Relaxed surfaces of Cs2Bi2MoV2O12 (Cc)

Miller indices refer to the conventional cell with roughly a = 15.2 Å, b = 13.6 Å, c = 7.2 Å, beta = 112.3°. A slab's termination, or an adsorbate's site, needn't be the most stable one. Unless it was free, the lattice is the bulk crystal's, which may come from another functional.

A (110) slab (8 Bi, 8 Cs, 4 Mo, 48 O and 8 V atoms), relaxed in r2SCAN with the first 40 atoms held:
76
Lattice="7.2377 0 0 2.8789 9.7816 0 0 0 35.5082" pbc="T T F"
Cs 7.437 4.846 12.82
Cs 3.818 4.689 12.981
O 7.577 8.885 13.254
O 5.669 6.855 14.006
O 4.438 2.032 14.091
Bi 2.784 8.8 14.098
V 6.22 8.383 14.321
O 4.849 9.455 14.303
O 2.05 5.937 14.952
O 6.393 3.647 15.321
O 6.571 0.72 15.454
Mo 5.492 2.169 15.465
O 6.81 8.317 15.906
O 3.191 7.883 16.354
V 2.602 6.301 16.469
Bi 6.402 6.091 16.894
O 4.535 2.263 16.991
O 3.958 5.25 17.005
Cs 1.924 0.566 17.187
O 8.468 6.317 17.541
O 1.866 3.461 17.967
Cs 8.421 9.227 18.343
O 6.377 4.512 18.457
Bi 3.93 3.711 18.611
O 5.831 7.5 18.552
V 7.741 3.498 19.053
O 7.161 1.917 19.202
O 3.542 1.502 19.63
O 3.698 6.179 19.906
Mo 4.752 7.556 20
O 3.795 9.085 20.045
O 8.294 3.91 20.556
O 5.485 0.316 21.212
V 4.122 1.403 21.215
Bi 0.311 0.968 21.442
O 5.653 7.459 21.481
O 4.676 2.918 21.58
O 2.758 0.839 22.248
Cs 3.078 5.153 22.597
Cs 6.697 4.997 22.758
Cs 5.719 8.945 8.454
O 3.199 7.49 8.891
O 6.642 3.7 9.02
Bi 1.6 3.629 9.284
O 4.566 1.637 9.355
O 0.636 0.802 9.707
O 3.832 4.283 9.663
V 5.153 3.183 9.781
O 8.55 5.615 10.081
Mo 2.145 7.245 10.223
O 8.127 8.527 10.258
V 1.169 1.047 11.227
O 1.593 2.787 11.233
O 2.604 0.158 11.377
O 5.502 2.962 11.43
Bi 4.831 0.609 11.573
O 3.012 7.323 11.737
O 7.152 0.534 12.393
O 3.185 9.185 23.081
O 7.282 2.334 24.016
Bi 5.549 9.181 24.008
O 7.749 9.592 24.149
O 4.956 6.804 24.189
V 9.217 8.744 24.304
O 8.835 7.002 24.37
O 2.373 1.292 25.29
O 1.865 4.203 25.347
Mo 1.085 2.535 25.398
V 5.288 6.621 25.841
O 9.816 9.086 25.78
O 6.603 5.513 25.985
O 5.856 8.183 26.231
Bi 8.841 6.123 26.296
O 3.796 6.103 26.597
O 7.439 2.346 26.859
Cs 4.8 0.959 27.05

A (010) slab (8 Bi, 8 Cs, 4 Mo, 48 O and 8 V atoms), relaxed in r2SCAN:
76
Lattice="7.2377 0 0 -1.4799 14.0493 0 0 0 29.7691" pbc="T T F"
O -0.987 9.377 8.392
O 2.474 3.355 8.472
Cs 1.021 7.167 8.522
O 0.054 11.837 8.756
Cs 2.219 0.453 9.378
O 3.573 5.641 9.441
V -0.356 10.424 9.485
V 2.84 4.179 9.827
Bi 3.2 10.265 10.043
O 3.592 8.144 10.119
O 1.125 9.667 10.116
Bi 6.536 3.851 10.297
O 6.039 5.934 10.375
O 3.193 13.052 10.522
O 6.728 0.972 10.713
O 1.317 4.478 10.669
O 5.516 10.707 10.714
O 4.086 3.254 10.781
Mo 4.614 6.927 11.035
Mo 4.181 13.976 11.612
O 5.512 8.069 12.02
O 3.784 5.985 12.233
O 3.183 10.295 12.154
O 6.435 3.626 12.381
O 4.597 0.978 12.644
O 1.939 2.348 12.611
O 0.425 11.143 12.645
O 5.093 12.848 12.667
Bi 5.562 10.572 12.833
Bi 3.984 3.082 12.964
V 0.626 3.141 13.419
V 1.833 10.439 13.365
O 1.446 9.027 14.135
Cs 0.473 13.771 14.144
O 1.255 4.395 14.292
Cs -0.541 6.773 14.436
O 2.385 11.492 14.546
O 0.002 2.083 14.564
O 3.621 2.083 15.205
O 6.003 11.492 15.223
Cs 3.078 6.773 15.333
O 4.874 4.395 15.478
O 5.064 9.027 15.634
Cs 4.092 13.771 15.625
V 4.245 3.141 16.35
V 5.451 10.439 16.404
Bi 0.366 3.082 16.805
Bi 1.943 10.572 16.936
O 0.978 0.978 17.125
O 4.044 11.143 17.124
O 1.475 12.848 17.102
O 5.558 2.348 17.158
O 2.816 3.626 17.388
O 0.165 5.985 17.536
O -0.436 10.295 17.615
O 1.893 8.069 17.749
Mo 0.562 13.976 18.157
Mo 0.995 6.927 18.734
O 0.467 3.254 18.988
O 3.109 0.972 19.056
O 4.936 4.478 19.1
O 1.898 10.707 19.055
O -0.426 13.052 19.247
O 2.42 5.934 19.394
Bi 2.918 3.851 19.473
O -0.027 8.144 19.65
O 4.744 9.667 19.653
Bi -0.419 10.265 19.726
V 6.459 4.179 19.942
O -0.046 5.641 20.328
V 3.263 10.424 20.285
Cs 5.837 0.453 20.391
O 3.673 11.837 21.013
Cs 4.64 7.167 21.247
O 6.093 3.355 21.297
O 2.631 9.377 21.377

A (110) slab (8 Bi, 8 Cs, 4 Mo, 48 O and 8 V atoms), relaxed in r2SCAN with the first 40 atoms held:
76
Lattice="7.2377 0 0 2.8789 9.7816 0 0 0 35.7721" pbc="T T F"
O 5.589 6.009 12.75
O 6.225 3.153 13.175
Cs 5.543 8.919 13.552
O 3.498 4.204 13.666
Bi 1.051 3.403 13.82
O 2.952 7.192 13.761
V 4.862 3.19 14.262
O 4.282 1.609 14.411
O 0.663 1.194 14.838
O 8.057 5.871 15.115
Mo 9.11 7.248 15.209
O 8.154 8.777 15.254
O 5.415 3.603 15.764
O 2.606 0.008 16.421
V 1.243 1.096 16.424
Bi 4.67 0.661 16.65
O 2.774 7.151 16.69
O 1.797 2.61 16.789
O 7.117 0.532 17.456
Cs 7.437 4.846 17.805
Cs 3.818 4.689 17.967
O 7.577 8.885 18.24
O 5.669 6.855 18.991
O 4.438 2.032 19.076
Bi 2.784 8.8 19.083
V 6.22 8.383 19.307
O 4.849 9.455 19.288
O 2.05 5.937 19.938
O 6.393 3.647 20.306
O 6.571 0.72 20.439
Mo 5.492 2.169 20.45
O 6.81 8.317 20.892
O 3.191 7.883 21.339
V 2.602 6.301 21.455
Bi 6.402 6.091 21.879
O 4.535 2.263 21.976
O 3.958 5.25 21.991
Cs 1.924 0.566 22.172
O 8.468 6.317 22.527
O 1.866 3.461 22.952
Cs 8.426 4.466 8.216
O 4.826 8.471 8.784
O 2.862 6.487 9.257
O 1.399 1.833 9.393
O 9.209 9.105 9.397
Bi 7.092 8.447 9.474
V 3.374 8.038 9.593
O 6.428 5.501 10.168
O 3.408 3.421 10.405
O 3.729 0.493 10.522
Mo 2.575 1.926 10.635
O 3.78 7.972 11.271
O 7.413 7.642 11.434
V 6.918 5.964 11.657
Bi 3.501 5.808 12.042
O 1.715 1.989 12.23
O 8.294 5.009 12.225
Cs 6.284 0.306 12.349
O 6.398 4.439 23.401
Cs 8.361 9.165 23.476
Bi 4.007 3.716 23.645
O 5.81 7.358 23.613
V 7.766 3.492 24
O 7.266 1.813 24.123
O 3.581 1.509 24.753
O 3.511 6.105 24.869
Mo 4.678 7.388 25.035
O 3.814 8.999 25.123
O 8.284 3.795 25.546
O 4.852 3.46 26.024
Bi 0.654 1.201 26.077
V 4.382 1.856 26.245
O 5.88 0.842 26.508
O 5.503 7.136 26.509
O 3.242 1.813 27.453
Cs 2.937 4.88 27.618

A (100) slab (8 Bi, 8 Cs, 4 Mo, 48 O and 8 V atoms), relaxed in r2SCAN with the first 32 atoms held:
76
Lattice="7.2377 0 0 0 13.614 0 0 0 29.252" pbc="T T F"
Bi 3.93 1.971 12.541
O 3.958 4.195 12.529
O 0.339 9.419 12.529
Bi 0.311 11.643 12.541
V 0.503 1.505 12.696
V 4.122 12.109 12.696
V 2.602 5.311 12.911
V 6.22 8.302 12.911
O 6.377 2.639 13.009
O 2.758 10.975 13.009
Bi 6.402 4.86 13.055
Bi 2.784 8.754 13.055
O 1.23 4.552 13.668
O 4.849 9.062 13.668
O 1.057 0.713 14.037
O 3.191 6.495 13.967
O 6.81 7.118 13.967
O 4.676 12.901 14.037
O 3.698 2.758 15.215
O 5.831 4.65 15.221
O 2.212 8.964 15.221
O 0.079 10.856 15.215
Mo 4.752 3.649 16.269
Cs 1.184 6.002 16.316
Cs 4.803 7.612 16.316
Mo 1.133 9.965 16.269
Cs 3.078 0.112 16.35
Cs 6.697 13.502 16.35
O 5.653 2.518 17.23
O 2.034 11.096 17.23
O 3.795 4.68 17.398
O 0.177 8.934 17.398
O 4.513 3.949 8.23
O 0.894 9.665 8.23
O 6.68 2.134 8.543
O 3.061 11.48 8.543
Cs 1.97 0.834 9.262
Cs 5.589 12.78 9.262
Mo 5.552 3.166 9.383
Cs 4.019 6.589 9.438
Cs 0.401 7.025 9.438
Mo 1.933 10.448 9.383
O 6.361 4.436 10.317
O 2.743 9.178 10.317
O 4.512 2.104 10.452
O 0.893 11.51 10.452
O 2.093 6.144 11.564
O 5.712 7.47 11.564
O 7.154 0.303 11.661
O 3.535 13.311 11.661
O 1.858 2.253 11.894
O 5.477 11.361 11.894
O 1.162 4.51 18.752
O 4.781 9.104 18.752
O 6.535 6.617 18.896
O 2.916 6.997 18.896
O 5.438 0.187 19.026
O 1.819 13.427 19.026
O 3.246 2.376 19.55
Bi 3.14 4.823 19.497
Bi 6.758 8.791 19.497
O 6.865 11.238 19.55
V 7.059 5.16 19.694
V 3.44 8.454 19.694
O 5.657 4.043 19.83
O 2.038 9.571 19.83
V 1.984 1.236 20.054
V 5.603 12.378 20.054
O 0.438 1.995 20.167
O 4.057 11.619 20.167
Bi 5.547 1.892 20.414
Bi 1.928 11.721 20.414
O 0.468 5.557 21.113
O 4.087 8.057 21.113
O 2.426 0.553 21.471
O 6.045 13.061 21.471

A (31-2) slab (16 Bi, 16 Cs, 8 Mo, 96 O and 16 V atoms), relaxed in r2SCAN with the first 72 atoms held:
152
Lattice="10.7088 0 0 -1.1646 19.5846 0 0 0 30.7515" pbc="T T F"
O 0.147 12.639 12.661
O 8.002 18.119 12.732
O 6.171 7.913 12.768
O 3.116 3.23 12.911
O 8.963 8.764 12.876
Bi 7.938 6.526 12.971
Mo 4.386 7.972 13.016
O 0.944 9.526 13.174
O 3.372 13.988 13.231
V 7.675 16.564 13.31
O 9.286 4.123 13.453
V 3.224 1.752 13.647
O 6.08 13.709 13.556
Cs 5.309 19.459 13.648
O 9.457 1.238 13.799
Bi 2.375 11.125 13.751
Cs 1.256 5.26 13.905
O 3.93 6.537 13.881
O 3.895 9.472 13.896
Bi -0.847 19.207 13.926
V 10.171 8.978 14.04
Cs 6.915 10.848 14.039
Cs 0.817 15.217 13.959
O 6.127 16.612 14.111
V 4.543 13.736 14.372
O 1.712 1.262 14.487
Mo 8.982 2.809 14.547
O 8.833 16.263 14.451
Bi 5.432 4.186 14.695
O 4.429 1.934 14.821
O -0.387 7.516 14.797
O 1.501 17.958 14.791
O 7.219 2.842 14.942
O 4.243 12.183 14.972
O 6.825 5.844 15.195
O 9.582 10.132 15.207
O 1.741 10.59 15.763
O 4.45 14.883 15.754
O 9.965 3.032 15.961
O 7.111 8.513 16.032
O 4.116 17.891 16.068
O 1.061 13.208 16.211
O 6.907 18.742 16.177
Bi 5.883 16.504 16.271
Mo 2.33 17.95 16.316
O 2.481 4.382 16.531
O -1.112 19.504 16.475
V 6.785 6.957 16.61
O 7.231 14.101 16.754
O 5.189 4.102 16.856
Cs 4.418 9.853 16.949
V 1.169 11.73 16.947
Bi 1.485 1.518 17.052
O 7.401 11.216 17.099
Bi 8.971 9.6 17.227
Cs -0.799 15.238 17.205
O 1.875 16.516 17.182
O 1.839 19.45 17.196
Cs 6.024 1.241 17.339
Cs -0.074 5.61 17.26
V 8.116 18.956 17.34
O 5.237 7.006 17.412
V 3.652 4.13 17.672
O 7.943 6.657 17.751
O -0.343 11.24 17.788
Mo 6.927 12.787 17.847
Bi 3.377 14.164 17.995
O 0.611 8.352 18.091
O 2.374 11.912 18.121
O 8.267 17.494 18.097
O 5.164 12.82 18.242
O 3.352 2.576 18.272
O 4.48 16.994 8.482
O 4.429 10.362 9.296
O -0.107 5.47 9.409
O -0.425 8.236 9.435
O -0.898 18.363 9.521
O 7.118 17.301 9.61
Cs 2.331 15.167 9.736
Cs 2.787 5.398 9.91
Mo 5.344 17.369 9.912
Cs 7.402 9.394 10.002
O 4.181 13.043 10.006
O 5.026 3.709 10.132
O 1.803 18.805 10.142
O 7.744 3.719 10.22
O -0.48 13.876 10.163
Bi 9.049 16.235 10.158
V 10.092 6.747 10.28
Cs 9.039 1.083 10.42
O -0.316 10.921 10.484
V 4.134 11.407 10.506
O 4.886 19.043 10.506
Bi 4.609 1.102 10.604
V 0.283 18.477 10.744
O 8.433 6.615 10.914
Bi 1.151 9.146 10.902
V 6.4 3.672 11.115
O 4.94 16.138 11.075
Mo 9.923 12.481 11.21
O 2.667 10.931 11.397
Bi 6.126 13.564 11.433
O 0.078 16.848 11.406
O 3.541 7.957 11.492
O 8.157 12.448 11.538
O 0.56 7.048 11.556
O 5.536 11.465 11.59
O 6.263 1.988 11.699
O 7.928 15.505 11.845
O 0.939 0.091 11.903
O 3.825 0.586 12.486
O 6.467 4.87 12.495
O 8.673 0.551 18.494
O 4.818 15.839 18.466
O 0.856 1.041 19.086
O 3.392 5.201 19.128
O 7.904 13.013 19.273
O 5.097 18.698 19.297
O 5.837 9.23 19.369
Bi 5.226 7.157 19.531
O 3.209 8.275 19.469
O 0.118 13.685 19.463
O 0.537 3.85 19.608
Mo 1.416 8.328 19.631
O 8.691 9.799 19.599
O 6.435 4.537 19.92
V 4.938 17.008 19.864
Bi -0.506 11.601 20.071
O 2.926 14.092 20.077
V 0.361 2.219 20.261
O 0.954 9.847 20.448
Bi 6.75 19.58 20.37
Cs 3.477 0.028 20.538
O 6.47 1.64 20.508
O 0.94 6.884 20.517
V 7.22 9.328 20.48
V 1.284 13.97 20.746
Bi 2.301 4.457 20.825
O 6.318 16.917 20.831
O 3.597 16.982 20.767
O 9.565 1.871 20.884
O 7.18 7.714 21.029
Cs 3.945 11.315 20.961
Mo 6.001 3.318 21.079
O 4.217 3.406 21.348
Cs 8.987 5.548 21.315
Cs 8.558 15.259 21.3
O 1.574 2.357 21.464
O 6.897 10.421 21.644
O 1.067 12.473 21.574
O 0.781 15.246 21.627
O 6.837 3.702 22.524
